Relaxed crystal structures

TaCuAs2 (Pnma), no spin, relaxed in r2SCAN:
{"group": "Pnma", "cell": {"a": 6.257, "b": 3.473, "c": 12.415}, "sites": [["Ta", "4c", 0.1829, 0.25, 0.1407], ["Cu", "4c", 0.4352, 0.25, 0.9397], ["As", "4c", 0.0515, 0.25, 0.7419], ["As", "4c", 0.8195, 0.25, 0.0208]]}

TaNiAs2 (P63/mmc), relaxed in r2SCAN:
{"group": "P6_3/mmc", "cell": {"a": 3.511, "c": 11.79}, "sites": [["Ta", "2b", 0, 0, 0.25], ["Ni", "2a", 0, 0, 0], ["As", "4f", "1/3", "2/3", 0.1092]]}

TaNiSb2 (Pnma), relaxed in r2SCAN:
{"group": "Pnma", "cell": {"a": 5.834, "b": 3.866, "c": 13.35}, "sites": [["Ta", "4c", -0.0068, 0.25, 0.1695], ["Ni", "4c", 0.0345, 0.25, 0.3939], ["Sb", "4c", 0.1591, 0.25, 0.6922], ["Sb", "4c", 0.2176, 0.25, 0.9656]]}

TaNi2Cu (C2/m), relaxed in r2SCAN:
{"group": "C2/m", "cell": {"a": 4.443, "b": 7.785, "c": 17.564, "beta": 97.54}, "sites": [["Ta", "4i", 0.2769, 0, 0.0636], ["Ni", "8j", 0.2693, 0.3327, 0.0642], ["Ta", "4i", 0.8579, 0, 0.1915], ["Ni", "8j", 0.871, 0.3333, 0.1927], ["Ta", "4i", 0.3958, 0, 0.3172], ["Ni", "8j", 0.3944, 0.3331, 0.3188], ["Cu", "4i", 0.8088, 0, 0.4398], ["Cu", "8j", 0.7976, 0.3306, 0.4415]]}

CoTaTe2 (P21/c), relaxed in r2SCAN:
{"group": "P2_1/c", "cell": {"a": 8.856, "b": 6.35, "c": 7.81, "beta": 118.94}, "sites": [["Ta", "4e", -0.0152, 0.0262, 0.2969], ["Co", "4e", 0.0973, 0.1525, 0.0392], ["Te", "4e", 0.2194, 0.7549, 0.0761], ["Te", "4e", 0.298, 0.25, 0.3974]]}

TaNi2Cu (I4/mmm), relaxed in r2SCAN:
{"group": "I4/mmm", "cell": {"a": 3.715, "c": 7.158}, "sites": [["Ta", "2a", 0, 0, 0], ["Cu", "2b", 0, 0, 0.5], ["Ni", "4d", 0, 0.5, 0.25]]}

TaNi2Cu (C2/m), relaxed in r2SCAN:
{"group": "C2/m", "cell": {"a": 4.44, "b": 7.788, "c": 34.853, "beta": 90.99}, "sites": [["Ta", "4i", 0.2515, 0, 0.032], ["Ni", "8j", 0.2483, 0.3335, 0.032], ["Ta", "4i", 0.7655, 0, 0.0959], ["Ni", "8j", 0.7698, 0.3335, 0.0959], ["Ta", "4i", 0.2647, 0, 0.1598], ["Ni", "8j", 0.2587, 0.3333, 0.1599], ["Ta", "4i", 0.7845, 0, 0.2236], ["Ni", "8j", 0.7923, 0.3329, 0.2238], ["Ta", "4i", 0.2766, 0, 0.2875], ["Ni", "8j", 0.263, 0.3335, 0.288], ["Ta", "4i", 0.8145, 0, 0.3505], ["Ni", "8j", 0.818, 0.3335, 0.3507], ["Cu", "4i", 0.4803, 0, 0.4118], ["Cu", "8j", 0.4929, 0.328, 0.4121], ["Cu", "4i", 0.1596, 0, 0.4703], ["Cu", "8j", 0.164, 0.3351, 0.471]]}
